Relaxed structures: AlP/Al0.3125Ga0.6875As0.625P0.25Sb0.125 on GaAs(001)

Each layer is strained to the substrate's lattice, and an alloy is one quasirandom cell.

Bulk Al0.3125Ga0.6875As0.625P0.25Sb0.125, strained in its (001) plane (5 Al, 10 As, 11 Ga, 4 P and 2 Sb atoms), relaxed in r2SCAN+rVV10:
32
Lattice="7.9917 0 0 0 7.9917 0 0 0 11.3403" pbc="T T T"
Ga 3.927 0.001 0.618
Al 0.108 0.173 0.655
Ga 0 3.887 0.811
Ga 3.994 3.984 0.777
As 2.019 0.018 2.148
Sb 5.996 0.004 2.14
P 2.004 3.973 2.139
P 5.988 3.963 2.141
Al 2.011 2.053 3.534
Al 1.993 5.933 3.512
Ga 5.978 2.115 3.603
Al 6.001 5.837 3.59
As 0.01 2.034 4.976
As 3.983 2.035 4.972
As 0.014 5.952 4.979
As 3.985 5.951 4.978
Ga 3.998 0.021 6.349
Ga 7.987 0 6.362
Ga 4.024 3.968 6.429
Al 7.95 3.992 6.437
As 2.006 0.028 7.785
As 5.983 0.02 7.787
As 2.001 3.971 7.773
P 5.978 3.971 7.787
Ga 5.904 5.939 9.112
Ga 2.077 5.969 9.123
Ga 1.962 2.034 9.239
Ga 6.027 2.051 9.223
As 3.987 2.033 10.618
P 0.009 2.064 10.61
As 3.984 5.952 10.615
Sb 7.99 5.975 10.621

A superlattice of the two layers (33 Al, 15 As, 15 Ga, 30 P and 3 Sb atoms), relaxed in r2SCAN:
96
Lattice="7.9917 0 0 0 7.9917 0 0 0 32.8112" pbc="T T T"
Al 0.001 7.987 0.621
Al 3.995 7.975 0.63
Al 0.025 3.993 0.689
Al 3.972 4.011 0.702
P 1.995 3.999 2.027
P 5.997 4 1.981
P 1.996 7.984 1.957
P 5.996 7.984 1.95
Al 1.999 1.981 3.3
Al 5.994 1.99 3.283
Al 1.995 6.006 3.31
Al 5.998 5.998 3.294
P 4 1.99 4.608
P 7.989 1.99 4.608
P 4 5.999 4.613
P 7.989 5.999 4.619
Al 3.999 0 5.931
Al 7.99 0.001 5.933
Al 0 3.992 5.925
Al 3.997 3.994 5.923
P 1.999 0 7.245
P 5.994 0 7.244
P 1.999 3.994 7.245
P 5.994 3.994 7.244
Al 1.999 1.995 8.564
Al 5.995 1.994 8.559
Al 1.999 5.995 8.563
Al 5.995 5.997 8.557
P 4.001 1.991 9.877
P 7.989 1.991 9.877
P 4.001 6.001 9.875
P 7.989 6 9.877
Al -0.001 0 11.209
Al 3.999 0 11.208
Al 4.008 3.997 11.177
Al 7.983 3.995 11.179
P 2 0.001 12.529
P 5.995 0.001 12.539
P 2.002 3.995 12.459
P 5.994 3.995 12.509
Al 2.002 2.035 13.805
Al 5.993 2.011 13.845
Al 2.001 5.956 13.802
Al 5.994 5.981 13.842
P 0.023 2.039 15.136
P 3.976 2.033 15.138
P 0.022 5.955 15.128
P 3.977 5.959 15.135
Ga 3.909 -0.001 16.393
Al 0.109 7.988 16.367
Ga 0.006 4.001 16.531
Ga 3.991 3.998 16.531
P 1.996 4.003 17.88
P 5.996 4.001 17.874
As 1.994 7.985 17.899
Sb 6.003 7.975 17.875
Al 1.986 2.056 19.248
Ga 6.002 2.122 19.304
Al 2.002 5.934 19.279
Al 5.988 5.844 19.353
As 0.009 2.039 20.713
As 3.986 2.04 20.666
As 0.012 5.953 20.727
As 3.984 5.955 20.742
Ga 3.999 0.042 22.08
Ga 7.986 0.005 22.102
Ga 4.025 3.956 22.16
Al 7.951 3.992 22.178
As 2.007 0.035 23.522
As 5.981 0.027 23.523
As 2.003 3.967 23.511
P 5.977 3.967 23.523
Ga 5.901 5.939 24.844
Ga 2.076 5.971 24.859
Ga 1.96 2.035 24.982
Ga 6.027 2.052 24.962
P 0.006 2.065 26.35
As 3.989 2.034 26.357
As 3.985 5.952 26.351
Sb 7.986 5.977 26.361
Ga 3.936 0.001 27.696
Al 0.102 0.178 27.735
Ga 0 3.884 27.894
Ga 3.995 3.983 27.856
As 2.021 0.025 29.211
Sb 5.997 0.011 29.234
P 2.007 3.968 29.216
P 5.985 3.958 29.227
Al 2.023 2.047 30.615
Al 1.99 5.94 30.565
Ga 5.962 2.121 30.709
Al 6.004 5.831 30.669
As 0.027 5.956 32.044
As 3.971 5.956 32.03
As 0.023 2.028 32.051
As 3.965 2.032 32.101
